Relaxed structures: Fm-3m PbTe(100) on I41/a SrMoO4(112)

5 cells of PbTe(100) on 2 of SrMoO4(112), with [01-3] along [1-31]; the film is strained by +4.8% and −2.9% in the plane and +0.0% along its normal. The learned potential PET-MAD placed the film on the substrate, for up to three pairs of terminations. DFT then relaxed up to 6 Å on each side of the interface, with the rest of the substrate held and the rest of the film rigid, and the same atoms of each slab alone.

The interface (24 Mo, 96 O, 35 Pb, 24 Sr and 35 Te atoms), relaxed in r2SCAN+rVV10:
214
Lattice="7.0636 7.625 0 -7.0636 7.625 0 0 0 56" pbc="T T F"
O 0.522 5.955 7.605
O 0.522 13.58 7.605
O -2.704 6.235 8.441
O 4.359 6.235 8.441
O -4.855 8.098 8.668
O 2.208 8.098 8.668
O -2.228 9.138 8.909
O 4.836 9.138 8.909
Mo -3.251 7.691 9.247
Mo 3.812 7.691 9.247
Mo 0.318 5.645 9.26
Mo 0.318 13.27 9.26
Sr 0.229 1.754 9.401
Sr -3.115 3.903 9.357
O -0.671 4.139 9.384
Sr 0.229 9.379 9.401
Sr -3.115 11.528 9.357
O -0.671 11.764 9.384
O 1.914 5.221 9.956
O 1.914 12.846 9.956
O -0.356 7.095 10.095
O -0.356 14.72 10.095
O -4.662 9.977 10.749
O 2.401 9.977 10.749
O -3.272 7.341 11.006
O 3.792 7.342 11.006
O -0.574 2.347 11.674
O -0.574 9.972 11.674
O -2.746 4.214 11.81
O -2.746 11.839 11.81
O -0.134 5.218 12.268
O -0.134 12.843 12.268
Mo -1.164 3.8 12.504
Sr -4.697 5.748 12.461
Sr 2.366 5.748 12.461
Sr -1.184 7.59 12.485
Sr 5.88 7.59 12.485
Mo -4.692 9.552 12.474
Mo 2.371 9.552 12.474
Mo -1.164 11.425 12.504
O -5.719 8.116 12.67
O 1.344 8.116 12.67
O -3.098 9.195 13.169
O 3.966 9.195 13.169
O 1.734 3.344 13.328
O 1.734 10.969 13.328
O -2.592 6.08 13.966
O 4.471 6.08 13.966
O -1.217 3.452 14.235
O -1.217 11.077 14.235
O -5.543 6.187 14.872
O 1.52 6.187 14.872
O -0.711 7.986 15.024
O 6.353 7.986 15.024
O -5.154 9.063 15.48
O 1.91 9.063 15.48
Sr 0.89 3.812 15.705
Mo -2.642 5.719 15.705
Mo 4.422 5.719 15.705
Mo -6.173 7.625 15.705
Mo 0.89 7.625 15.705
Sr -2.642 9.531 15.705
Sr 4.422 9.531 15.705
Sr 0.89 11.437 15.705
O -3.661 4.281 15.93
O 3.402 4.281 15.93
O -1.041 5.358 16.386
O -1.041 12.983 16.386
O -3.272 7.156 16.538
O 3.792 7.156 16.538
O -0.535 2.267 17.175
O -0.535 9.892 17.175
O -6.222 7.264 17.444
O 0.841 7.264 17.444
O -3.485 10 18.082
O 3.578 10 18.082
O 1.347 4.173 18.233
O 1.347 11.798 18.233
O -3.096 5.25 18.689
O 3.968 5.25 18.689
Mo -0.584 1.906 18.915
Mo 2.948 3.812 18.915
Sr -0.584 5.719 18.915
Sr -4.116 7.625 18.915
Sr 2.948 7.625 18.915
Mo -0.584 9.531 18.915
Mo 2.948 11.438 18.915
Sr -0.584 13.344 18.915
O -1.604 8.094 19.14
O 5.46 8.094 19.14
O 1.017 1.545 19.596
O 1.017 9.17 19.596
O -1.214 3.344 19.747
O -1.214 10.969 19.747
O -5.54 6.08 20.385
O 1.523 6.08 20.385
O 2.899 3.452 20.654
O 2.899 11.077 20.654
O -1.435 6.192 21.286
O 5.637 6.2 21.317
O 3.396 7.943 21.438
O -3.669 7.96 21.456
O -1.044 1.423 21.899
O -1.06 9.048 21.924
Sr 1.478 1.921 22.108
Sr -2.058 3.815 22.113
Mo 1.477 5.734 22.122
Mo -2.071 7.608 22.142
Sr 1.478 9.541 22.098
Mo 1.474 13.368 22.128
Mo 4.991 7.625 22.15
Sr -2.065 11.435 22.15
O 0.454 4.306 22.37
O 0.445 11.944 22.375
O -4.003 5.344 22.817
O 3.065 5.359 22.823
O 0.842 7.174 22.936
O -6.194 7.191 22.954
O 3.644 9.808 23.478
O -3.507 9.875 23.591
O -2.105 7.201 23.873
O 4.967 7.246 23.893
O 0.625 10.005 24.42
O 0.66 2.373 24.462
O -1.589 4.284 24.618
O -1.589 11.959 24.666
O 1.033 5.327 25.135
O 1.038 12.989 25.122
Mo 3.577 9.428 25.222
Mo 0.043 11.491 25.24
Sr 0.101 0.122 25.315
Mo 0.021 3.852 25.255
Sr -3.593 5.622 25.339
Sr 3.465 5.673 25.33
Sr 0.035 7.705 25.264
Mo -3.513 9.497 25.336
O 2.507 8.021 25.5
O -4.473 8.016 25.672
O -1.892 9.165 25.889
O 5.152 9.1 25.961
O 2.953 10.854 26.014
O 2.926 3.294 26.198
O -0.151 3.523 26.937
O -0.056 11.173 26.921
Te -0.562 6.271 28.62
Pb -2.035 2.416 28.711
Pb 2.004 3.911 28.822
Te 3.572 7.281 28.768
Te 0.712 1.064 28.88
Pb 0.807 9.032 28.987
Te 2.377 12.182 28.961
Pb -0.564 13.136 29.024
Pb -3.38 7.399 29.104
Te -2.158 10.457 29.078
Pb 3.559 7.219 31.936
Te -2.016 2.839 31.971
Te 2.149 4.34 32.034
Pb -0.647 5.767 31.974
Pb 2.248 11.9 32.045
Pb 0.716 1.15 32.064
Te 0.801 8.966 32.054
Pb -2.085 10.369 32.11
Te -0.638 13.486 32.096
Te -3.447 7.429 32.15
Te 0.775 1.28 35.35
Pb -2.05 2.805 35.35
Pb 2.188 4.33 35.35
Te -0.637 5.855 35.35
Pb -3.463 7.38 35.35
Te 3.601 7.38 35.35
Pb 0.776 8.905 35.35
Te -2.05 10.43 35.35
Te 2.188 11.955 35.35
Pb -0.637 13.48 35.35
Pb 0.775 1.28 38.605
Te -2.05 2.805 38.605
Te 2.188 4.33 38.605
Pb -0.637 5.855 38.605
Te -3.463 7.38 38.605
Pb 3.601 7.38 38.605
Te 0.776 8.905 38.605
Pb -2.05 10.43 38.605
Pb 2.188 11.955 38.605
Te -0.637 13.48 38.605
Te 0.775 1.28 41.861
Pb -2.05 2.805 41.861
Pb 2.188 4.33 41.861
Te -0.637 5.855 41.861
Pb -3.463 7.38 41.861
Te 3.601 7.38 41.861
Pb 0.776 8.905 41.861
Te -2.05 10.43 41.861
Te 2.188 11.955 41.861
Pb -0.637 13.48 41.861
Te -2.067 2.738 45.15
Te 2.171 4.263 45.15
Te -3.479 7.313 45.15
Te 0.759 8.838 45.15
Te -0.654 13.413 45.15
Pb 0.768 1.26 45.224
Pb -0.645 5.835 45.224
Pb 3.593 7.36 45.224
Pb -2.058 10.41 45.224
Pb 2.18 11.935 45.224
Pb -2.013 2.972 48.217
Pb 2.225 4.497 48.217
Pb -3.425 7.547 48.217
Pb 0.813 9.072 48.217
Pb -0.6 13.647 48.217
Te 0.752 1.181 48.351
Te -0.66 5.756 48.351
Te 3.578 7.281 48.351
Te -2.073 10.331 48.351
Te 2.165 11.856 48.351

The strained slab of Fm-3m PbTe(100) alone (35 Pb and 35 Te atoms), relaxed in r2SCAN+rVV10:
70
Lattice="7.0636 7.625 0 -7.0636 7.625 0 0 0 33.6" pbc="T T F"
Te 0.799 1.342 7.055
Te -0.614 5.921 7.051
Te 3.628 7.449 7.056
Te -2.03 10.498 7.057
Te 2.219 12.019 7.053
Pb -2.075 2.607 7.181
Pb 2.154 4.131 7.18
Pb -3.492 7.18 7.183
Pb 0.745 8.706 7.182
Pb -0.666 13.278 7.183
Pb 0.781 1.221 10.186
Pb -0.639 5.799 10.184
Pb 3.604 7.327 10.187
Pb -2.046 10.371 10.186
Pb 2.192 11.899 10.186
Te -2.021 2.842 10.254
Te 2.215 4.371 10.252
Te -3.436 7.418 10.255
Te 0.805 8.944 10.255
Te -0.608 13.516 10.253
Te 0.773 1.235 13.548
Pb -2.052 2.76 13.548
Pb 2.186 4.285 13.548
Te -0.639 5.81 13.548
Pb -3.465 7.335 13.548
Te 3.599 7.335 13.548
Pb 0.773 8.86 13.548
Te -2.052 10.385 13.548
Te 2.186 11.91 13.548
Pb -0.639 13.435 13.548
Pb 0.773 1.235 16.803
Te -2.052 2.76 16.803
Te 2.186 4.285 16.803
Pb -0.639 5.81 16.803
Te -3.465 7.335 16.803
Pb 3.599 7.335 16.803
Te 0.773 8.86 16.803
Pb -2.052 10.385 16.803
Pb 2.186 11.91 16.803
Te -0.639 13.435 16.803
Te 0.773 1.235 20.059
Pb -2.052 2.76 20.059
Pb 2.186 4.285 20.059
Te -0.639 5.81 20.059
Pb -3.465 7.335 20.059
Te 3.599 7.335 20.059
Pb 0.773 8.86 20.059
Te -2.052 10.385 20.059
Te 2.186 11.91 20.059
Pb -0.639 13.435 20.059
Te -2.069 2.694 23.348
Te 2.169 4.219 23.348
Te -3.481 7.269 23.348
Te 0.757 8.794 23.348
Te -0.656 13.369 23.348
Pb 0.766 1.215 23.422
Pb -0.647 5.79 23.422
Pb 3.591 7.315 23.422
Pb -2.06 10.365 23.422
Pb 2.178 11.89 23.422
Pb -2.015 2.927 26.415
Pb 2.223 4.452 26.415
Pb -3.427 7.502 26.415
Pb 0.811 9.027 26.415
Pb -0.602 13.602 26.415
Te 0.75 1.136 26.549
Te -0.662 5.711 26.549
Te 3.576 7.237 26.549
Te -2.075 10.287 26.549
Te 2.163 11.812 26.549
